Relaxed structures from a DFT study of the Σ73 (830)[001] symmetric tilt grain boundary in fcc Al

They can include metastable forms and reference structures, such as a clean host or a free molecule. Learned potentials proposed many of the starting structures, and made any amorphous part.

The cleaved cell (Al118), relaxed in r2SCAN with forces of up to 0.11 eV/Å left:
118
Lattice="3.9947 0 0 -1.9973 17.0652 0 0 0 41.5264" pbc="T T F"
Al -0.998 10.935 6.375
Al 0.999 12.72 6.947
Al -0.998 14.568 7.582
Al 0.999 3.812 7.942
Al 0.999 10.054 8.058
Al 0.999 16.412 8.273
Al 2.997 5.614 8.498
Al 0.999 1.23 8.891
Al -0.998 11.981 8.86
Al 0.999 7.5 9.157
Al 0.999 13.863 9.51
Al 2.997 3.071 9.718
Al -0.998 9.347 9.912
Al -0.998 15.71 10.176
Al 0.999 4.943 10.444
Al 0.999 11.231 10.681
Al 2.997 0.499 10.835
Al 2.997 6.802 11.079
Al -0.998 13.118 11.382
Al 0.999 2.336 11.564
Al 0.999 8.644 11.813
Al 0.999 14.966 12.072
Al 2.997 4.207 12.293
Al -0.998 10.511 12.537
Al -0.998 16.83 12.756
Al 0.999 6.098 13.005
Al 0.999 12.398 13.256
Al 2.997 1.63 13.453
Al 2.997 7.966 13.715
Al -0.998 14.265 13.98
Al 0.999 3.515 14.162
Al 0.999 9.841 14.444
Al 0.999 16.135 14.657
Al 2.997 5.411 14.855
Al -0.998 11.709 15.148
Al 0.999 0.939 15.329
Al 0.999 7.294 15.594
Al 0.999 13.568 15.847
Al 2.997 2.82 16.003
Al -0.998 9.173 16.331
Al -0.998 15.442 16.542
Al 0.999 4.724 16.709
Al 0.999 11.027 17.068
Al 2.997 0.24 17.216
Al 2.997 6.61 17.454
Al -0.998 12.865 17.809
Al 0.999 2.114 17.897
Al 0.999 8.488 18.221
Al 0.999 14.734 18.416
Al 2.997 3.986 18.501
Al -0.998 10.338 19.014
Al -0.998 16.636 19.124
Al 0.999 5.932 19.268
Al 0.999 12.148 19.738
Al 2.997 1.409 19.782
Al 2.997 7.804 20.148
Al -0.998 14.051 20.344
Al 0.999 3.291 20.393
Al 2.997 5.217 20.897
Al 0.999 9.642 20.867
Al 0.999 15.988 20.891
Al 0.999 0.65 22.248
Al 2.997 2.701 22.154
Al 0.999 7.018 22.168
Al 0.999 13.465 22.165
Al -0.998 11.396 22.3
Al 2.997 5.199 23.406
Al 0.999 9.592 23.509
Al 0.999 15.935 23.468
Al 0.999 3.273 23.906
Al -0.998 14.008 23.993
Al 2.997 7.775 24.184
Al 2.997 1.382 24.514
Al 0.999 12.127 24.583
Al 0.999 5.905 25.036
Al -0.998 16.605 25.192
Al -0.998 10.324 25.303
Al 2.997 3.964 25.801
Al 0.999 14.692 25.923
Al 0.999 8.458 26.114
Al 0.999 2.086 26.41
Al -0.998 12.842 26.548
Al 2.997 6.591 26.865
Al 2.997 0.212 27.099
Al 0.999 11.006 27.275
Al 0.999 4.692 27.598
Al -0.998 15.399 27.794
Al -0.998 9.152 27.973
Al 2.997 2.793 28.294
Al 0.999 13.529 28.501
Al 0.999 7.27 28.718
Al 0.999 0.908 28.957
Al -0.998 11.684 29.188
Al 2.997 5.378 29.462
Al 0.999 16.087 29.678
Al 0.999 9.823 29.872
Al 0.999 3.503 30.154
Al -0.998 14.215 30.403
Al 2.997 7.947 30.605
Al 2.997 1.622 30.84
Al 0.999 12.393 31.161
Al 0.999 6.079 31.334
Al -0.998 16.833 31.507
Al -0.998 10.544 31.798
Al 2.997 4.234 32.071
Al 0.999 14.946 32.306
Al 0.999 8.681 32.451
Al 0.999 2.378 32.694
Al -0.998 13.119 33.104
Al 2.997 6.789 33.185
Al 2.997 0.482 33.367
Al 0.999 11.236 33.706
Al 0.999 4.947 34.012
Al -0.998 15.737 34.04
Al -0.998 9.349 34.393
Al 2.997 3.014 34.638
Al 0.999 7.544 34.949
Al 0.999 1.179 35.151
